Relaxed surfaces of Hf6ON2 (P-31m)

Miller indices refer to the conventional cell with roughly a = 5.6 Å, c = 5.1 Å. A slab's termination, or an adsorbate's site, needn't be the most stable one. Unless it was free, the lattice is the bulk crystal's, which may come from another functional.

A (11-21) slab (30 Hf, 10 N and 5 O atoms), relaxed in r2SCAN with the first 18 atoms held:
45
Lattice="7.5621 0 0 1.3981 7.4318 0 0 0 26.2308" pbc="T T F"
Hf 3.621 0.895 10.951
Hf 1.549 3.393 10.951
Hf 7.074 5.867 10.972
N 5.836 0.659 11.17
N 1.726 5.613 11.17
Hf 0.488 0.405 11.369
Hf 6.013 2.879 11.39
Hf 3.941 5.377 11.39
O 2.055 1.704 12.394
Hf 5.658 0.529 13.398
Hf 3.621 3.003 13.419
Hf 1.566 5.463 13.398
N 5.836 2.75 13.617
N 3.781 5.227 13.617
Hf 2.561 0.015 13.837
Hf 0.488 2.514 13.837
Hf 5.996 4.973 13.816
O 7.562 6.272 14.841
O 0.105 0.087 7.946
Hf 1.612 1.337 8.513
N 3.757 1.029 8.569
N 1.706 3.502 8.569
Hf 7.101 3.767 8.668
Hf 5.015 6.282 8.668
Hf 5.96 0.812 8.935
Hf 1.9 5.708 8.935
Hf 3.929 3.258 8.966
O 5.482 4.547 9.926
Hf 5.666 2.574 15.839
Hf 3.577 5.092 15.839
Hf 0.148 0.123 15.896
N 7.884 2.346 16.093
N 3.763 7.314 16.093
Hf 8.071 4.585 16.237
Hf 5.999 7.084 16.237
Hf 2.546 2.112 16.265
O 4.112 3.411 17.315
Hf 5.677 4.708 18.205
Hf 7.654 2.304 18.257
Hf 3.679 7.097 18.257
Hf 4.637 1.676 18.573
Hf 2.504 4.248 18.573
N 7.886 4.479 18.609
Hf 7.994 6.631 18.642
N 5.86 6.922 18.609

A (10-11) slab (18 Hf, 6 N and 3 O atoms), relaxed in r2SCAN:
27
Lattice="5.5746 0 0 2.7873 7.0297 0 0 0 24.8977" pbc="T T F"
Hf 4.539 6.443 7.67
Hf 1.01 2.341 8.233
N 5.557 0.381 8.281
Hf 7.51 5.37 8.777
O 2.782 3.306 8.906
Hf 3.733 1.258 9.204
N 5.599 6.292 9.475
Hf 4.676 4.213 9.78
Hf 0.95 0.171 10.447
Hf 1.85 3.105 11.043
Hf 6.464 6.1 11.543
N 5.573 4.063 11.853
Hf 4.627 2.05 12.161
O 0 0 12.449
Hf 3.735 4.98 12.737
N 2.788 2.967 13.045
Hf 1.898 0.93 13.355
Hf 6.512 3.925 13.855
Hf 7.412 6.858 14.45
Hf 3.685 2.817 15.118
N 2.763 0.738 15.423
Hf 4.629 5.772 15.694
O 5.579 3.724 15.991
Hf 0.852 1.66 16.121
N 2.805 6.649 16.617
Hf 7.352 4.689 16.665
Hf 3.823 0.587 17.227

A (0001) slab (18 Hf, 6 N and 3 O atoms), relaxed in r2SCAN with the first 9 atoms held:
27
Lattice="5.5746 0 0 -2.7873 4.8277 0 0 0 29.0337" pbc="T T F"
O 0 0 12.61
Hf 1.874 0 13.906
Hf -0.937 1.623 13.906
Hf 1.85 3.205 13.906
N 2.787 1.609 15.165
N 0 3.218 15.165
Hf 3.701 0 16.424
Hf 0.937 1.623 16.424
Hf -1.85 3.205 16.424
O 0 0 7.844
Hf 1.82 0 8.812
Hf -0.91 1.576 8.812
Hf 1.877 3.252 8.812
N 2.787 1.609 10.108
N 0 3.218 10.108
Hf 3.691 0 11.3
Hf 0.942 1.631 11.3
Hf -1.846 3.197 11.3
O 0 0 17.719
Hf 1.871 0 19.026
Hf -0.936 1.621 19.026
Hf 1.852 3.207 19.026
N 2.787 1.609 20.258
N 0 3.218 20.258
Hf 3.636 0 21.531
Hf 0.969 1.679 21.531
Hf -1.818 3.149 21.531

A (3-1-22) slab (42 Hf, 14 N and 7 O atoms), relaxed in r2SCAN:
63
Lattice="7.5621 0 0 0.6566 12.2467 0 0 0 25.3476" pbc="T T F"
Hf 1.219 0.082 7.68
O 5.481 2.76 8.01
Hf 5.786 0.527 8.124
Hf 3.288 2.443 8.142
N 3.842 6.116 8.071
Hf 0.174 2.79 8.522
Hf 5.39 4.913 8.511
N 7.844 11.205 8.638
Hf 2.209 5.284 8.936
Hf 7.378 7.273 9.117
N 1.728 1.403 9.247
Hf 4.285 7.674 9.421
Hf 1.865 9.877 9.54
O 4.082 9.907 9.651
Hf 6.345 10.116 9.885
Hf 3.981 12.18 9.923
N 5.832 6.236 10.177
Hf 0.194 0.339 10.49
Hf 5.331 2.349 10.507
N 7.876 8.679 10.629
Hf 2.232 2.701 10.951
Hf 7.372 4.765 10.978
O 2.046 4.952 11.165
Hf 1.895 7.218 11.388
Hf 4.326 5.154 11.474
N 3.79 1.266 11.701
Hf 6.331 7.594 11.928
Hf 3.942 9.619 11.938
N 5.833 3.693 12.209
Hf 0.819 9.971 12.4
Hf 5.96 12.037 12.416
O 0 0 12.674
Hf 2.259 0.21 12.931
Hf 7.4 2.276 12.948
N 2.386 8.553 13.139
Hf 4.277 2.627 13.41
Hf 1.887 4.653 13.419
N 4.429 10.981 13.647
Hf 3.892 7.093 13.873
Hf 6.324 5.029 13.96
O 6.173 7.295 14.182
Hf 0.847 7.482 14.37
Hf 5.987 9.545 14.396
N 0.343 3.567 14.719
Hf 2.888 9.898 14.841
Hf 8.025 11.907 14.858
N 2.387 6.01 15.171
Hf 4.237 0.067 15.425
Hf 1.874 2.131 15.463
O 4.137 2.34 15.697
Hf 6.354 2.37 15.807
Hf 3.934 4.573 15.927
N 6.491 10.844 16.1
Hf 0.84 4.974 16.23
Hf 6.01 6.962 16.411
N 0.375 1.042 16.71
Hf 2.829 7.334 16.836
Hf 8.045 9.457 16.826
Hf 4.931 9.804 17.206
Hf 2.433 11.72 17.223
N 4.376 6.131 17.276
O 2.738 9.487 17.338
Hf 7 12.165 17.668

A (10-12) slab (30 Hf, 10 N and 5 O atoms), relaxed in r2SCAN:
45
Lattice="5.5746 0 0 0 10.9242 0 0 0 26.2586" pbc="T T F"
Hf 1.973 9.215 7.672
N 2.606 0.274 7.996
Hf 3.524 2.151 8.308
Hf 4.717 7.653 8.383
O 2.951 4.24 8.645
Hf 1.942 6.187 8.885
Hf 0.902 0.831 9.129
N 2.837 8.32 9.343
Hf 4.664 4.862 9.764
Hf 3.74 10.355 9.779
N 0.051 6.871 10.121
Hf 1.838 3.412 10.453
Hf 0.966 8.872 10.504
O 5.569 10.889 10.932
Hf 4.611 2.039 11.232
Hf 3.729 7.48 11.222
N 0.002 4.032 11.627
Hf 0.912 6.043 11.947
Hf 1.867 0.61 12.03
N 2.779 2.629 12.366
Hf 3.717 4.628 12.723
Hf 4.626 10.088 12.795
O 2.787 6.657 13.129
Hf 0.948 3.226 13.464
Hf 1.857 8.687 13.535
N 2.795 10.685 13.893
Hf 3.707 1.78 14.228
Hf 4.663 7.271 14.311
N 5.573 9.282 14.631
Hf 0.963 0.351 15.026
Hf 1.846 5.835 15.037
O 0.005 2.425 15.326
Hf 4.609 4.443 15.754
Hf 3.737 9.903 15.805
N 5.524 6.443 16.138
Hf 1.835 2.959 16.479
Hf 0.911 8.452 16.495
N 2.737 4.995 16.916
Hf 4.673 1.559 17.13
Hf 3.633 7.128 17.374
O 2.623 9.074 17.613
Hf 0.857 5.661 17.876
Hf 2.051 0.239 17.95
N 2.968 2.116 18.262
Hf 3.601 4.1 18.587

A (2-1-11) slab (30 Hf, 10 N and 5 O atoms), relaxed in r2SCAN with the first 18 atoms held:
45
Lattice="7.5621 0 0 1.3981 7.4318 0 0 0 26.2133" pbc="T T F"
N 7.234 3.909 11.373
N 5.179 6.386 11.373
Hf 0.185 0.153 12.415
Hf 5.71 2.627 12.394
Hf 3.638 5.126 12.394
O 3.453 2.864 12.596
Hf 3.268 0.602 12.798
Hf 1.196 3.1 12.798
Hf 6.721 5.574 12.777
N 7.234 1.818 13.819
N 3.124 6.773 13.819
Hf 5.692 0.558 14.841
Hf 1.6 5.491 14.841
Hf 3.638 3.017 14.862
O 6.906 5.728 15.043
Hf 1.213 1.006 15.224
Hf 6.721 3.466 15.245
Hf 4.648 5.964 15.245
O 5.555 4.608 7.491
Hf 2.256 1.872 7.619
Hf 7.753 4.349 7.597
Hf 5.708 6.816 7.597
Hf 5.3 2.363 7.978
Hf 3.302 4.771 7.978
Hf 8.752 7.259 7.956
N 3.771 1.06 8.926
N 1.739 3.51 8.926
Hf 7.731 2.264 9.937
Hf 3.654 7.179 9.937
Hf 5.686 4.716 9.975
O 8.951 7.424 10.142
Hf 5.302 0.25 10.349
Hf 1.226 5.164 10.349
Hf 3.283 2.723 10.35
N 5.164 2.184 16.311
N 3.101 4.671 16.311
Hf 3.624 0.941 17.326
Hf 1.595 3.387 17.326
Hf 6.988 5.796 17.487
Hf 6.695 1.439 17.645
Hf 4.648 3.855 17.555
Hf 2.652 6.314 17.645
O 1.337 1.109 17.763
N 5.266 0.197 18.311
N 1.168 5.139 18.311

A (11-23) slab (42 Hf, 14 N and 7 O atoms), relaxed in r2SCAN with the first 20 atoms held:
63
Lattice="9.6554 0 0 4.8277 9.7995 0 0 0 25.0453" pbc="T T F"
N 6.437 8.753 11.133
N 12.874 8.753 11.133
Hf 3.205 0.41 11.719
Hf 6.451 0.41 11.719
Hf 9.655 0.39 11.732
O 9.655 2.664 11.86
Hf 3.205 4.919 12.001
Hf 6.451 4.919 12.001
Hf 9.655 4.939 11.989
N 8.046 6.375 12.587
N 11.265 6.375 12.587
Hf 6.451 7.831 13.173
Hf 9.655 7.811 13.185
Hf 12.86 7.831 13.173
O 4.828 0.286 13.314
Hf 4.828 2.561 13.442
Hf 1.623 2.541 13.454
Hf 8.032 2.541 13.454
N 3.218 3.997 14.04
N 6.437 3.997 14.04
O 9.655 0.214 7.823
Hf 3.183 2.256 7.841
Hf 6.473 2.256 7.841
Hf 9.655 2.265 7.815
N 8.074 3.844 8.141
N 11.237 3.844 8.141
Hf 9.655 5.169 8.81
Hf 3.195 5.065 8.917
Hf 6.46 5.065 8.917
Hf 9.655 9.577 9.005
O 9.655 7.349 9.056
Hf 6.426 9.692 9.095
Hf 12.884 9.692 9.095
N 3.232 1.308 9.727
N 6.423 1.308 9.727
Hf 1.612 2.796 10.322
Hf 4.828 2.759 10.294
Hf 8.043 2.796 10.322
O 4.828 5.055 10.379
Hf 8.034 7.278 10.532
Hf 11.277 7.278 10.532
Hf 4.828 7.284 10.608
Hf 4.828 5.452 14.602
Hf 8.029 5.483 14.641
Hf 11.282 5.483 14.641
Hf 3.204 0.159 14.839
Hf 6.452 0.159 14.839
O 4.828 7.693 14.805
Hf 9.655 0.201 14.906
N 1.595 1.647 15.455
N 8.061 1.647 15.455
Hf 3.115 3.113 16.046
Hf 6.541 3.113 16.046
O 9.655 5.392 16.14
Hf 9.655 3.231 16.185
Hf 6.485 7.69 16.261
Hf 12.826 7.69 16.261
Hf 9.655 7.521 16.378
N 8.075 8.952 17.019
N 11.236 8.952 17.019
Hf 4.828 0.619 17.267
Hf 1.671 0.75 17.375
Hf 7.984 0.75 17.375

A (20-23) slab (48 Hf, 16 N and 8 O atoms), relaxed in r2SCAN with the first 29 atoms held:
72
Lattice="5.5746 0 0 2.7873 17.7258 0 0 0 27.7115" pbc="T T F"
Hf 1.85 3.366 11.675
Hf 3.724 7.47 11.861
Hf 1.874 11.582 12.131
N 2.787 13.623 12.232
Hf 3.724 15.653 12.341
O 0 0 12.464
Hf 4.638 2.073 12.587
N 5.575 4.103 12.696
Hf 6.488 6.144 12.797
Hf 4.638 10.256 13.067
Hf 6.512 14.36 13.253
Hf 1.874 0.747 13.523
N 2.787 2.788 13.624
Hf 3.724 4.817 13.733
O 2.787 6.891 13.856
Hf 1.85 8.964 13.979
N 2.787 10.993 14.088
Hf 3.701 13.034 14.189
Hf 7.425 17.147 14.458
Hf 0.937 3.525 14.645
Hf 4.661 7.638 14.914
N 5.575 9.678 15.015
Hf 6.512 11.708 15.124
O 5.575 13.781 15.247
Hf 4.638 15.854 15.37
N 2.787 0.158 15.479
Hf 3.701 2.199 15.58
Hf 1.85 6.312 15.85
Hf 3.724 10.416 16.036
Hf 1.728 0.448 7.706
N 5.541 1.264 8.496
Hf 7.502 16.845 8.481
O 2.788 14.993 8.57
Hf 1.003 3.181 8.786
Hf 4.533 7.296 9.035
Hf 4.617 15.574 9.338
N 5.575 17.642 9.446
Hf 3.726 1.897 9.55
O 2.78 3.977 9.641
N 2.75 8.125 9.825
Hf 1.921 6.024 9.912
Hf 3.789 10.044 10.171
Hf 7.467 14.232 10.267
Hf 0.929 0.607 10.549
Hf 4.677 4.687 10.687
N 5.599 6.779 10.788
Hf 6.501 8.781 10.931
O 5.558 10.854 11.022
Hf 4.665 12.919 11.264
N 5.578 14.958 11.32
Hf 6.462 16.988 11.387
Hf 7.461 14.523 16.29
N 2.785 16.551 16.393
Hf 0.908 0.869 16.467
O 5.591 2.932 16.693
Hf 4.647 5.004 16.781
N 5.549 7.006 16.923
Hf 6.467 9.098 17.038
Hf 4.605 13.191 17.161
Hf 6.525 17.343 17.381
Hf 1.785 3.738 17.545
Hf 3.65 7.772 17.802
N 2.823 5.664 17.892
O 2.801 9.816 18.056
Hf 7.427 11.878 18.171
N 2.78 13.881 18.221
Hf 3.585 15.95 18.387
Hf 1.043 6.49 18.678
Hf 4.581 10.648 18.93
N 5.586 12.566 19.196
Hf 6.46 14.571 19.175
Hf 3.795 13.397 20.025
